Relaxed surfaces of TlSb2Ni14Nb4 (I4/mmm)

Miller indices refer to the conventional cell with roughly a = 3.6 Å, c = 46.6 Å. A slab's termination, or an adsorbate's site, needn't be the most stable one. Unless it was free, the lattice is the bulk crystal's, which may come from another functional.

A (001) slab (4 Nb, 14 Ni, 2 Sb and 1 Tl atoms), relaxed in r2SCAN with the first 14 atoms held:
21
Lattice="3.6147 0 0 0 3.6147 0 0 0 35.5651" pbc="T T F"
Ni 1.807 0 12.839
Ni 0 1.807 12.839
Ni 0 0 14.688
Nb 1.807 1.807 14.706
Ni 1.807 0 16.55
Ni 0 1.807 16.55
Nb 0 0 18.394
Ni 1.807 1.807 18.413
Ni 1.807 0 20.262
Ni 0 1.807 20.262
Nb 1.807 1.807 22.077
Ni 0 0 22.152
Ni 1.807 0 23.914
Ni 0 1.807 23.914
Sb 1.807 1.807 7.396
Ni 1.807 0 9.193
Ni 0 1.807 9.193
Nb 0 0 11.019
Ni 1.807 1.807 10.965
Sb 0 0 25.73
Tl 1.807 1.807 28.094

A (1 1 10) slab (20 Nb, 70 Ni, 10 Sb and 5 Tl atoms), relaxed in r2SCAN with the first 39 atoms held:
105
Lattice="5.1119 0 0 0 26.5303 0 0 0 25.845" pbc="T T F"
Nb 0 9.802 10.914
Ni 2.556 9.786 10.906
Ni 1.278 7.55 11.135
Ni 3.834 7.55 11.135
Ni 2.556 5.279 11.344
Nb 0 5.344 11.38
Ni 1.278 3.119 11.615
Ni 3.834 3.119 11.615
Sb 2.556 21.908 11.735
Sb 0 0.928 11.87
Ni 1.278 19.718 11.99
Ni 3.834 19.718 11.99
Nb 2.556 17.493 12.225
Ni 0 17.558 12.261
Ni 1.278 15.287 12.471
Ni 3.834 15.287 12.471
Nb 2.556 13.034 12.691
Ni 0 13.05 12.7
Ni 1.278 10.803 12.923
Ni 3.834 10.803 12.923
Tl 0 24.068 12.923
Ni 0 8.555 13.145
Nb 2.556 8.571 13.154
Ni 1.278 6.319 13.374
Ni 3.834 6.319 13.374
Ni 0 4.047 13.584
Nb 2.556 4.113 13.62
Ni 1.278 1.887 13.855
Ni 3.834 1.887 13.855
Sb 0 20.677 13.975
Sb 2.556 26.228 14.11
Ni 1.278 18.487 14.23
Ni 3.834 18.487 14.23
Nb 0 16.261 14.465
Ni 2.556 16.327 14.501
Ni 1.278 14.055 14.71
Ni 3.834 14.055 14.71
Nb 0 11.803 14.931
Ni 2.556 11.819 14.939
Sb 0 5.277 7.277
Ni 1.301 21.822 7.406
Ni 3.811 21.822 7.406
Tl 0 2.128 7.629
Ni 0 19.818 7.739
Nb 2.556 19.769 7.813
Ni 1.225 17.634 8.078
Ni 3.887 17.634 8.078
Ni 0 15.446 8.219
Nb 2.556 15.423 8.269
Ni 1.222 13.248 8.519
Ni 3.89 13.248 8.519
Ni 0 11.045 8.698
Nb 2.556 11.051 8.72
Ni 1.239 8.858 8.959
Ni 3.873 8.858 8.959
Nb 2.556 6.621 9.143
Sb 0 23.075 9.145
Ni 0 6.74 9.188
Ni 1.277 4.424 9.369
Ni 3.835 4.424 9.369
Sb 2.556 2.232 9.612
Ni 1.296 20.918 9.719
Ni 3.815 20.918 9.719
Nb 0 18.716 9.955
Ni 2.556 18.739 10.041
Tl 2.556 24.949 10.104
Ni 1.288 16.469 10.265
Ni 3.824 16.469 10.265
Nb 0 14.267 10.433
Ni 2.556 14.252 10.446
Ni 1.288 12.011 10.716
Ni 3.823 12.011 10.716
Ni 1.288 9.595 15.129
Ni 3.823 9.595 15.129
Nb 0 7.338 15.412
Ni 2.556 7.353 15.399
Ni 1.288 5.136 15.58
Ni 3.824 5.136 15.58
Tl 2.556 23.187 15.741
Ni 2.556 2.866 15.804
Nb 0 2.89 15.89
Ni 1.296 0.688 16.126
Ni 3.815 0.688 16.126
Sb 2.556 19.374 16.233
Ni 1.277 17.182 16.476
Ni 3.835 17.182 16.476
Ni 0 14.865 16.657
Nb 2.556 14.984 16.702
Sb 0 25.06 16.7
Ni 1.239 12.747 16.886
Ni 3.873 12.747 16.886
Ni 0 10.56 17.147
Nb 2.556 10.554 17.125
Ni 1.222 8.357 17.326
Ni 3.89 8.357 17.326
Ni 0 6.16 17.626
Nb 2.556 6.182 17.576
Ni 1.225 3.972 17.767
Ni 3.887 3.972 17.767
Nb 2.556 1.836 18.032
Ni 0 1.787 18.106
Tl 0 19.478 18.216
Ni 1.301 26.314 18.439
Ni 3.811 26.314 18.439
Sb 0 16.329 18.568

A (110) slab (16 Nb, 56 Ni, 8 Sb and 4 Tl atoms), relaxed in r2SCAN with the first 42 atoms held:
84
Lattice="5.1119 0 0 -2.556 23.2494 0 0 0 23.7258" pbc="T T F"
Ni 1.278 4.261 9.946
Ni 3.834 4.261 9.946
Ni 1.278 7.913 9.946
Ni 3.834 7.913 9.946
Ni -1.278 11.625 9.946
Ni 1.278 11.625 9.946
Ni -1.278 15.336 9.946
Ni 1.278 15.336 9.946
Ni -1.278 18.988 9.946
Ni 1.278 18.988 9.946
Tl 2.556 0 11.224
Sb 0 2.464 11.224
Ni 0 6.023 11.224
Nb 2.556 6.098 11.224
Nb 0 9.781 11.224
Ni 2.556 9.763 11.224
Ni 0 13.487 11.224
Nb 2.556 13.469 11.224
Nb 0 17.151 11.224
Ni 2.556 17.226 11.224
Sb 2.556 20.785 11.224
Ni 1.278 4.261 12.502
Ni 3.834 4.261 12.502
Ni 1.278 7.913 12.502
Ni 3.834 7.913 12.502
Ni -1.278 11.625 12.502
Ni 1.278 11.625 12.502
Ni -1.278 15.336 12.502
Ni 1.278 15.336 12.502
Ni -1.278 18.988 12.502
Ni 1.278 18.988 12.502
Tl 0 0 13.78
Sb 2.556 2.464 13.78
Ni 2.556 6.023 13.78
Nb 0 6.098 13.78
Ni 0 9.763 13.78
Nb 2.556 9.781 13.78
Nb 0 13.469 13.78
Ni 2.556 13.487 13.78
Ni 0 17.226 13.78
Nb 2.556 17.151 13.78
Sb 0 20.785 13.78
Ni 1.233 5.785 6.556
Ni 3.879 5.785 6.556
Ni -1.323 17.465 6.556
Ni 1.323 17.465 6.556
Ni 1.235 7.953 7.51
Ni 3.877 7.953 7.51
Ni -1.278 11.625 7.547
Ni 1.278 11.625 7.547
Ni -1.321 15.296 7.51
Ni 1.321 15.296 7.51
Sb 2.556 3.886 7.703
Sb 0 19.363 7.703
Nb 0 6.01 8.627
Ni 0 9.768 8.559
Ni 2.556 13.481 8.559
Nb 2.556 17.24 8.627
Ni 2.556 6.213 8.679
Nb 2.556 9.753 8.666
Nb 0 13.496 8.666
Ni 0 17.037 8.679
Tl 0 0 8.897
Ni 1.297 7.929 15.047
Ni 3.815 7.929 15.047
Ni -1.259 15.321 15.047
Ni 1.259 15.321 15.047
Ni 1.297 4.298 15.076
Ni 3.815 4.298 15.076
Ni -1.278 11.625 15.092
Ni 1.278 11.625 15.092
Ni -1.259 18.951 15.076
Ni 1.259 18.951 15.076
Tl 2.556 0 16.121
Nb 2.556 6.108 16.247
Nb 0 9.736 16.193
Ni 2.556 9.771 16.221
Ni 0 13.478 16.221
Nb 2.556 13.514 16.193
Nb 0 17.142 16.247
Ni 0 6.255 16.275
Ni 2.556 16.994 16.275
Sb 0 4.038 17.257
Sb 2.556 19.212 17.257

A (112) slab (20 Nb, 70 Ni, 10 Sb and 5 Tl atoms), relaxed in r2SCAN with the first 37 atoms held:
105
Lattice="5.1119 0 0 0 23.3895 0 0 0 27.0802" pbc="T T F"
Ni 1.278 14.546 11.405
Ni 3.834 14.546 11.405
Ni 0 5.149 11.658
Nb 2.556 5.224 11.666
Ni 1.278 18.176 11.804
Ni 3.834 18.176 11.804
Nb 0 8.884 12.068
Ni 2.556 8.866 12.066
Ni 0 12.568 12.473
Nb 2.556 12.55 12.471
Ni 1.278 3.258 12.735
Ni 3.834 3.258 12.735
Nb 0 16.211 12.874
Ni 2.556 16.285 12.882
Ni 1.278 6.888 13.134
Ni 3.834 6.888 13.134
Sb 2.556 19.823 13.271
Ni 1.278 10.578 13.54
Ni 3.834 10.578 13.54
Tl 0 22.272 13.54
Sb 2.556 1.332 13.809
Ni 1.278 14.267 13.946
Ni 3.834 14.267 13.946
Nb 0 4.945 14.207
Ni 2.556 4.87 14.198
Ni 1.278 17.897 14.345
Ni 3.834 17.897 14.345
Ni 0 8.587 14.607
Nb 2.556 8.605 14.609
Nb 0 12.271 15.012
Ni 2.556 12.289 15.014
Ni 1.278 2.979 15.276
Ni 3.834 2.979 15.276
Nb 2.556 15.931 15.414
Ni 0 16.006 15.423
Ni 1.278 6.609 15.675
Ni 3.834 6.609 15.675
Sb 2.556 18.762 6.948
Ni 1.218 5.542 6.97
Ni 3.894 5.542 6.97
Tl 0 20.759 7.423
Ni 0 13.063 7.51
Nb 2.556 13.161 7.544
Sb 2.556 3.554 7.824
Ni 2.556 16.495 7.799
Nb 0 16.712 7.865
Ni 1.233 7.539 8.207
Ni 3.879 7.539 8.207
Ni 1.244 11.174 8.489
Ni 3.868 11.174 8.489
Ni 1.261 14.774 8.898
Ni 3.851 14.774 8.898
Nb 0 5.479 9.077
Ni 2.556 5.692 9.155
Ni 1.271 18.376 9.204
Ni 3.841 18.376 9.204
Tl 2.556 0.713 9.429
Ni 0 9.19 9.457
Nb 2.556 9.18 9.53
Nb 0 12.786 9.939
Ni 2.556 12.757 9.92
Ni 1.302 3.577 10.165
Ni 3.81 3.577 10.165
Ni 0 16.549 10.331
Nb 2.556 16.488 10.311
Ni 1.259 7.192 10.658
Ni 3.853 7.192 10.658
Sb 0 20.045 10.676
Ni 1.276 10.842 11.04
Ni 3.836 10.842 11.04
Sb 0 1.656 11.207
Sb 0 19.499 15.873
Ni 1.276 10.313 16.04
Ni 3.836 10.313 16.04
Sb 0 1.11 16.404
Ni 1.259 13.963 16.422
Ni 3.853 13.963 16.422
Ni 0 4.606 16.749
Nb 2.556 4.667 16.769
Ni 1.302 17.578 16.915
Ni 3.81 17.578 16.915
Nb 0 8.369 17.141
Ni 2.556 8.398 17.161
Ni 0 11.965 17.623
Nb 2.556 11.975 17.55
Tl 2.556 20.442 17.651
Ni 1.271 2.779 17.876
Ni 3.841 2.779 17.876
Ni 2.556 15.463 17.925
Nb 0 15.676 18.003
Ni 1.261 6.381 18.182
Ni 3.851 6.381 18.182
Ni 1.244 9.981 18.591
Ni 3.868 9.981 18.591
Ni 1.233 13.616 18.873
Ni 3.879 13.616 18.873
Nb 0 4.443 19.215
Ni 2.556 4.66 19.281
Sb 2.556 17.601 19.256
Nb 2.556 7.994 19.537
Ni 0 8.092 19.571
Tl 0 0.396 19.657
Sb 2.556 2.393 20.132
Ni 1.218 15.613 20.11
Ni 3.894 15.613 20.11

A (114) slab (20 Nb, 70 Ni, 10 Sb and 5 Tl atoms), relaxed in r2SCAN with the first 38 atoms held:
105
Lattice="5.1119 0 0 2.556 23.8048 0 0 0 26.9285" pbc="T T F"
Ni 5.112 5.334 11.18
Nb 2.556 5.407 11.196
Ni 3.834 14.704 11.932
Ni 6.39 14.704 11.932
Sb 5.112 20.3 11.853
Ni 1.278 3.338 12.05
Ni 3.834 3.338 12.05
Ni 2.556 8.986 11.983
Nb 5.112 9.004 11.987
Tl 2.556 22.707 12.383
Ni 3.834 18.271 12.716
Ni 6.39 18.271 12.716
Ni 1.278 6.905 12.834
Ni 3.834 6.905 12.834
Nb 2.556 12.606 12.779
Ni 5.112 12.623 12.783
Sb 2.556 1.309 12.912
Ni 1.278 10.53 13.631
Ni 3.834 10.53 13.631
Nb 5.112 16.202 13.569
Ni 2.556 16.275 13.585
Ni 2.556 4.785 13.676
Nb 5.112 4.858 13.692
Sb 2.556 19.751 14.35
Ni 3.834 14.155 14.428
Ni 6.39 14.155 14.428
Ni 1.278 2.79 14.546
Ni 3.834 2.79 14.546
Ni 5.112 8.437 14.479
Nb 2.556 8.455 14.483
Tl 5.112 22.158 14.879
Ni 3.834 17.722 15.212
Ni 6.39 17.722 15.212
Ni 1.278 6.356 15.33
Ni 3.834 6.356 15.33
Ni 2.556 12.074 15.279
Nb 5.112 12.057 15.275
Sb 5.112 0.76 15.408
Tl 5.112 2.229 7.065
Sb 2.556 4.209 7.265
Ni 3.85 19.07 7.73
Ni 6.374 19.07 7.73
Ni 5.112 13.649 7.899
Nb 2.556 13.675 7.936
Ni 1.262 8.041 8.014
Ni 3.85 8.041 8.014
Ni 2.556 17.248 8.587
Nb 5.112 17.199 8.643
Nb 5.112 5.97 8.715
Ni 2.556 6.15 8.722
Ni 3.873 11.645 8.677
Ni 6.351 11.645 8.677
Sb 2.556 20.751 9.086
Ni 5.112 9.576 9.399
Ni 3.813 15.194 9.434
Ni 6.411 15.194 9.434
Ni 1.289 3.96 9.528
Ni 3.823 3.96 9.528
Nb 2.556 9.575 9.522
Tl 5.112 22.857 9.596
Ni 3.849 18.807 10.194
Ni 6.375 18.807 10.194
Ni 2.556 13.073 10.269
Nb 5.112 13.135 10.277
Sb 5.112 1.921 10.358
Ni 1.258 7.457 10.409
Ni 3.854 7.457 10.409
Nb 2.556 16.764 11.028
Ni 5.112 16.805 11.1
Ni 1.271 11.058 11.172
Ni 3.841 11.058 11.172
Ni 1.271 10.002 16.088
Ni 3.841 10.002 16.088
Nb 2.556 15.652 16.097
Ni 5.112 15.707 16.067
Nb 2.556 4.291 16.235
Ni 5.112 4.254 16.163
Ni 3.852 13.604 16.86
Ni 6.372 13.604 16.86
Sb 5.112 19.135 16.919
Nb 5.112 7.925 16.982
Ni 2.556 7.988 16.993
Ni 1.262 2.256 17.079
Ni 3.849 2.256 17.079
Nb 2.556 11.472 17.741
Ni 3.84 17.108 17.717
Ni 6.384 17.108 17.717
Tl 2.556 22.133 17.69
Ni 1.3 5.87 17.823
Ni 3.812 5.87 17.823
Ni 5.112 11.471 17.866
Sb 2.556 0.331 18.228
Nb 5.112 15.077 18.533
Nb 5.112 3.871 18.62
Ni 1.239 9.408 18.589
Ni 3.873 9.408 18.589
Ni 2.556 14.932 18.58
Ni 2.556 3.825 18.68
Ni 3.851 13.022 19.239
Ni 6.373 13.022 19.239
Nb 2.556 7.376 19.328
Ni 5.112 7.406 19.362
Ni 1.261 2.019 19.559
Ni 3.851 2.019 19.559
Sb 2.556 16.975 19.887

A (114) slab (20 Nb, 70 Ni, 10 Sb and 5 Tl atoms), relaxed in r2SCAN with the first 41 atoms held:
105
Lattice="5.1119 0 0 2.556 23.8048 0 0 0 27.3844" pbc="T T F"
Ni 3.834 16.624 11.529
Ni 6.39 16.624 11.529
Ni 1.278 5.259 11.647
Ni 3.834 5.259 11.647
Ni 2.556 10.977 11.596
Nb 5.112 10.959 11.592
Sb 2.556 23.467 11.725
Ni 1.278 8.884 12.444
Ni 3.834 8.884 12.444
Nb 2.556 14.556 12.383
Ni 5.112 14.629 12.399
Ni 5.112 3.139 12.489
Nb 2.556 3.212 12.505
Ni 3.834 12.509 13.241
Ni 6.39 12.509 13.241
Sb 5.112 18.105 13.163
Ni 2.556 6.79 13.292
Nb 5.112 6.808 13.296
Ni 1.278 1.143 13.359
Ni 3.834 1.143 13.359
Tl 2.556 20.512 13.692
Ni 3.834 16.075 14.025
Ni 6.39 16.075 14.025
Ni 1.278 4.71 14.143
Ni 3.834 4.71 14.143
Nb 2.556 10.41 14.088
Ni 5.112 10.428 14.092
Sb 5.112 22.918 14.221
Ni 1.278 8.335 14.94
Ni 3.834 8.335 14.94
Nb 5.112 14.007 14.879
Ni 2.556 14.08 14.895
Ni 2.556 2.59 14.986
Nb 5.112 2.663 15.002
Ni 3.834 11.96 15.737
Ni 6.39 11.96 15.737
Sb 2.556 17.556 15.659
Ni 5.112 6.242 15.789
Nb 2.556 6.259 15.793
Ni 1.278 0.594 15.855
Ni 3.834 0.594 15.855
Sb 5.112 17.681 6.822
Ni 5.112 15.325 7.405
Nb 2.556 15.49 7.466
Ni 1.231 3.934 7.886
Ni 3.881 3.934 7.886
Ni 2.556 7.929 8.409
Nb 5.112 7.91 8.431
Ni 3.853 13.512 8.365
Ni 6.371 13.512 8.365
Tl 2.556 23.646 8.413
Sb 2.556 1.833 8.54
Ni 3.82 17.043 8.926
Ni 6.404 17.043 8.926
Ni 1.263 5.921 9.15
Ni 3.849 5.921 9.15
Nb 2.556 11.427 9.14
Ni 5.112 11.509 9.129
Nb 5.112 3.702 9.949
Ni 1.262 9.431 9.943
Ni 3.849 9.431 9.943
Ni 2.556 15.117 9.91
Nb 5.112 15.057 9.866
Ni 2.556 3.853 10.054
Sb 2.556 18.578 10.457
Nb 2.556 7.345 10.776
Ni 5.112 7.313 10.794
Ni 3.821 13.014 10.794
Ni 6.403 13.014 10.794
Tl 5.112 20.609 10.785
Ni 1.294 1.694 10.86
Ni 3.818 1.694 10.86
Ni 3.827 15.517 16.545
Ni 6.397 15.517 16.545
Ni 1.281 4.19 16.6
Ni 3.831 4.19 16.6
Ni 2.556 9.932 16.597
Nb 5.112 9.884 16.632
Tl 5.112 19.685 16.635
Sb 2.556 22.392 16.764
Nb 2.556 13.421 17.346
Ni 1.295 7.819 17.367
Ni 3.817 7.819 17.367
Ni 5.112 13.42 17.385
Nb 2.556 2.142 17.508
Ni 5.112 2.095 17.487
Ni 1.229 11.387 18.225
Ni 3.883 11.387 18.225
Nb 5.112 5.724 18.25
Ni 1.266 0.113 18.386
Ni 3.846 0.113 18.386
Ni 2.556 5.686 18.371
Sb 5.112 16.75 18.383
Nb 2.556 9.365 18.997
Ni 3.84 14.679 18.954
Ni 6.384 14.679 18.954
Ni 1.297 3.638 19.06
Ni 3.815 3.638 19.06
Ni 5.112 9.317 19.087
Ni 1.283 7.31 19.716
Ni 3.829 7.31 19.716
Nb 5.112 1.593 19.895
Ni 2.556 1.786 19.942
Tl 2.556 21.295 19.897
Sb 5.112 23.232 20.563

A (1 1 10) slab (20 Nb, 70 Ni, 10 Sb and 5 Tl atoms), relaxed in r2SCAN with the first 39 atoms held:
105
Lattice="5.1119 0 0 0 26.5303 0 0 0 26.8959" pbc="T T F"
Ni 0 8.555 11.431
Nb 2.556 8.571 11.44
Ni 1.278 6.319 11.66
Ni 3.834 6.319 11.66
Ni 0 4.047 11.87
Nb 2.556 4.113 11.906
Ni 1.278 1.887 12.141
Ni 3.834 1.887 12.141
Sb 0 20.677 12.261
Sb 2.556 26.228 12.395
Ni 1.278 18.487 12.515
Ni 3.834 18.487 12.515
Nb 0 16.261 12.75
Ni 2.556 16.327 12.786
Ni 1.278 14.055 12.996
Ni 3.834 14.055 12.996
Nb 0 11.803 13.216
Ni 2.556 11.819 13.225
Ni 1.278 9.572 13.448
Ni 3.834 9.572 13.448
Tl 2.556 22.837 13.448
Nb 0 7.34 13.68
Ni 2.556 7.324 13.671
Ni 1.278 5.088 13.9
Ni 3.834 5.088 13.9
Ni 2.556 2.816 14.11
Nb 0 2.882 14.146
Ni 1.278 0.656 14.381
Ni 3.834 0.656 14.381
Sb 2.556 19.446 14.501
Sb 0 24.996 14.635
Ni 1.278 17.256 14.755
Ni 3.834 17.256 14.755
Nb 2.556 15.03 14.99
Ni 0 15.096 15.026
Ni 1.278 12.824 15.236
Ni 3.834 12.824 15.236
Ni 0 10.588 15.465
Nb 2.556 10.572 15.456
Ni 0 6.758 7.535
Ni 1.253 4.676 7.595
Ni 3.859 4.676 7.595
Nb 2.556 6.775 7.564
Sb 2.556 2.555 7.709
Ni 1.274 16.36 8.697
Ni 3.838 16.36 8.697
Nb 0 14.186 8.821
Ni 2.556 14.241 8.751
Ni 1.334 12.016 9.036
Ni 3.778 12.016 9.036
Tl 2.556 25.991 8.989
Nb 0 9.813 9.22
Ni 2.556 9.846 9.201
Ni 1.283 7.637 9.456
Ni 3.829 7.637 9.456
Nb 0 5.417 9.609
Ni 2.556 5.36 9.622
Sb 2.556 21.594 9.685
Ni 1.277 3.197 9.845
Ni 3.835 3.197 9.845
Sb 0 1.039 10.135
Ni 1.242 19.64 10.314
Ni 3.87 19.64 10.314
Ni 0 17.523 10.48
Nb 2.556 17.499 10.507
Tl 0 23.467 10.567
Ni 1.267 15.228 10.819
Ni 3.845 15.228 10.819
Ni 0 12.996 10.976
Nb 2.556 13.026 10.955
Ni 1.269 10.768 11.234
Ni 3.843 10.768 11.234
Ni 1.269 8.375 15.662
Ni 3.843 8.375 15.662
Ni 0 6.147 15.92
Nb 2.556 6.117 15.941
Ni 1.267 3.915 16.077
Ni 3.845 3.915 16.077
Tl 0 22.206 16.329
Ni 0 1.62 16.416
Nb 2.556 1.644 16.389
Ni 1.242 26.034 16.582
Ni 3.87 26.034 16.582
Sb 0 18.104 16.761
Ni 1.277 15.946 17.051
Ni 3.835 15.946 17.051
Sb 2.556 24.079 17.211
Nb 0 13.726 17.286
Ni 2.556 13.783 17.274
Ni 1.283 11.506 17.44
Ni 3.829 11.506 17.44
Nb 0 9.33 17.676
Ni 2.556 9.297 17.695
Ni 1.334 7.127 17.86
Ni 3.778 7.127 17.86
Tl 2.556 19.682 17.907
Ni 2.556 4.902 18.144
Nb 0 4.957 18.075
Ni 1.274 2.783 18.199
Ni 3.838 2.783 18.199
Sb 2.556 16.588 19.186
Nb 2.556 12.368 19.332
Ni 1.253 14.468 19.301
Ni 3.859 14.468 19.301
Ni 0 12.385 19.36

A (118) slab (20 Nb, 70 Ni, 10 Sb and 5 Tl atoms), relaxed in r2SCAN with the first 39 atoms held:
105
Lattice="5.1119 0 0 2.556 25.3981 0 0 0 26.3936" pbc="T T F"
Sb 5.112 21.084 11.077
Ni 5.112 8.937 11.32
Nb 2.556 8.953 11.327
Ni 3.834 18.925 11.524
Ni 6.39 18.925 11.524
Ni 1.278 6.729 11.745
Ni 3.834 6.729 11.745
Nb 5.112 16.729 11.954
Ni 2.556 16.798 11.984
Tl 2.556 23.34 12.069
Ni 5.112 4.485 12.154
Nb 2.556 4.554 12.185
Ni 3.834 14.553 12.394
Ni 6.39 14.553 12.394
Ni 1.278 2.357 12.615
Ni 3.834 2.357 12.615
Ni 2.556 12.346 12.819
Nb 5.112 12.329 12.812
Sb 2.556 0.198 13.061
Ni 1.278 10.127 13.239
Ni 3.834 10.127 13.239
Sb 2.556 20.056 13.417
Ni 2.556 7.908 13.66
Nb 5.112 7.924 13.667
Ni 3.834 17.896 13.864
Ni 6.39 17.896 13.864
Ni 1.278 5.7 14.085
Ni 3.834 5.7 14.085
Nb 2.556 15.7 14.294
Ni 5.112 15.769 14.324
Tl 5.112 22.311 14.409
Ni 2.556 3.456 14.494
Nb 5.112 3.525 14.524
Ni 3.834 13.524 14.733
Ni 6.39 13.524 14.733
Ni 1.278 1.328 14.955
Ni 3.834 1.328 14.955
Nb 2.556 11.3 15.151
Ni 5.112 11.317 15.159
Tl 5.112 0.93 7.528
Nb 2.556 6.841 7.633
Ni 5.112 6.805 7.602
Ni 1.257 4.753 7.808
Ni 3.855 4.753 7.808
Ni 3.838 16.468 7.911
Ni 6.386 16.468 7.911
Sb 2.556 2.658 8.141
Ni 2.556 14.361 8.148
Nb 5.112 14.312 8.224
Ni 1.334 12.167 8.629
Ni 3.778 12.167 8.629
Sb 2.556 21.864 8.635
Ni 2.556 10.017 8.982
Nb 5.112 9.987 9.01
Ni 3.866 19.883 9.233
Ni 6.358 19.883 9.233
Tl 5.112 23.892 9.314
Ni 1.281 7.835 9.446
Ni 3.83 7.835 9.446
Nb 2.556 17.766 9.615
Ni 5.112 17.79 9.582
Ni 2.556 5.564 9.794
Nb 5.112 5.632 9.779
Ni 3.845 15.529 10.12
Ni 6.379 15.529 10.12
Ni 1.276 3.422 10.239
Ni 3.836 3.422 10.239
Nb 2.556 13.349 10.451
Ni 5.112 13.315 10.474
Sb 5.112 1.253 10.763
Ni 1.269 11.122 10.927
Ni 3.843 11.122 10.927
Ni 1.269 9.134 15.549
Ni 3.843 9.134 15.549
Sb 2.556 24.574 15.529
Sb 5.112 18.964 15.794
Nb 2.556 6.914 16.026
Ni 5.112 6.945 16.004
Ni 3.839 16.822 16.234
Ni 6.385 16.822 16.234
Ni 1.265 4.739 16.358
Ni 3.847 4.739 16.358
Nb 5.112 14.618 16.689
Ni 2.556 14.684 16.667
Nb 2.556 2.522 16.853
Ni 5.112 2.503 16.894
Ni 1.284 12.421 17.054
Ni 3.828 12.421 17.054
Tl 2.556 21.616 17.135
Ni 1.25 0.444 17.303
Ni 3.862 0.444 17.303
Ni 2.556 10.237 17.489
Nb 5.112 10.268 17.466
Sb 5.112 23.834 17.792
Ni 1.334 8.09 17.85
Ni 3.778 8.09 17.85
Sb 2.556 17.704 18.241
Ni 2.556 5.899 18.329
Nb 5.112 5.948 18.256
Ni 1.277 3.794 18.575
Ni 3.835 3.794 18.575
Ni 3.855 15.587 18.606
Ni 6.369 15.587 18.606
Nb 2.556 13.495 18.84
Ni 5.112 13.514 18.883

A (116) slab (20 Nb, 70 Ni, 10 Sb and 5 Tl atoms), relaxed in r2SCAN with the first 42 atoms held:
105
Lattice="5.1119 0 0 0 24.4813 0 0 0 27.9982" pbc="T T F"
Ni 1.278 7.115 11.623
Ni 3.834 7.115 11.623
Sb 2.556 20.54 12.014
Nb 0 12.791 12.149
Ni 0 4.92 12.245
Ni 2.556 12.808 12.155
Nb 2.556 4.991 12.268
Ni 1.278 18.433 12.664
Ni 3.834 18.433 12.664
Ni 1.278 10.64 12.785
Ni 3.834 10.64 12.785
Tl 0 22.88 12.785
Ni 1.278 2.846 12.906
Ni 3.834 2.846 12.906
Nb 2.556 16.288 13.303
Ni 0 16.359 13.326
Nb 0 8.488 13.421
Ni 2.556 8.471 13.416
Sb 2.556 0.739 13.557
Ni 1.278 14.164 13.948
Ni 3.834 14.164 13.948
Ni 1.278 6.314 14.05
Ni 3.834 6.314 14.05
Sb 0 19.739 14.441
Ni 0 12.008 14.582
Nb 2.556 11.991 14.577
Ni 2.556 4.119 14.672
Nb 0 4.19 14.695
Ni 1.278 17.633 15.092
Ni 3.834 17.633 15.092
Ni 1.278 9.839 15.213
Ni 3.834 9.839 15.213
Tl 2.556 22.08 15.213
Ni 1.278 2.045 15.334
Ni 3.834 2.045 15.334
Nb 0 15.488 15.73
Ni 0 7.67 15.843
Nb 2.556 7.687 15.849
Ni 2.556 15.559 15.753
Sb 0 24.42 15.985
Ni 1.278 13.364 16.375
Ni 3.834 13.364 16.375
Ni 0 6.776 7.495
Nb 2.556 6.796 7.535
Ni 1.257 4.749 7.911
Ni 3.855 4.749 7.911
Tl 0 0.908 7.994
Sb 2.556 2.694 8.432
Nb 0 10.117 8.694
Ni 2.556 10.095 8.659
Ni 1.271 8.013 9.234
Ni 3.841 8.013 9.234
Ni 1.282 15.669 9.288
Ni 3.829 15.669 9.288
Sb 0 21.068 9.465
Ni 0 13.628 9.731
Nb 0 5.837 9.775
Ni 2.556 5.771 9.799
Nb 2.556 13.56 9.788
Tl 2.556 23.123 9.958
Ni 1.266 11.461 10.338
Ni 3.846 11.461 10.338
Ni 1.31 19.173 10.289
Ni 3.802 19.173 10.289
Ni 1.276 3.679 10.441
Ni 3.836 3.679 10.441
Ni 2.556 17.123 10.838
Nb 0 17.105 10.873
Ni 0 9.309 11.005
Nb 2.556 9.326 10.996
Sb 0 1.57 11.168
Ni 1.287 14.93 11.586
Ni 3.825 14.93 11.586
Ni 1.283 5.54 16.416
Ni 3.829 5.54 16.416
Sb 2.556 18.886 16.907
Nb 0 11.17 17.021
Ni 2.556 11.201 16.988
Nb 2.556 3.383 17.125
Ni 0 3.375 17.156
Ni 1.295 9.06 17.582
Ni 3.817 9.06 17.582
Ni 1.284 16.795 17.551
Ni 3.828 16.795 17.551
Ni 1.24 1.325 17.706
Ni 3.872 1.325 17.706
Tl 0 21.715 18.009
Nb 0 6.893 18.219
Nb 2.556 14.647 18.214
Ni 0 14.71 18.188
Ni 2.556 6.825 18.382
Sb 2.556 23.885 18.433
Ni 1.272 4.771 18.734
Ni 3.84 4.771 18.734
Ni 1.269 12.494 18.78
Ni 3.843 12.494 18.78
Ni 0 10.347 19.449
Nb 2.556 10.409 19.374
Sb 0 17.86 19.465
Ni 1.28 8.309 19.868
Ni 3.832 8.309 19.868
Ni 1.3 15.789 20.032
Ni 3.812 15.789 20.032
Nb 0 13.728 20.462
Ni 2.556 13.752 20.503
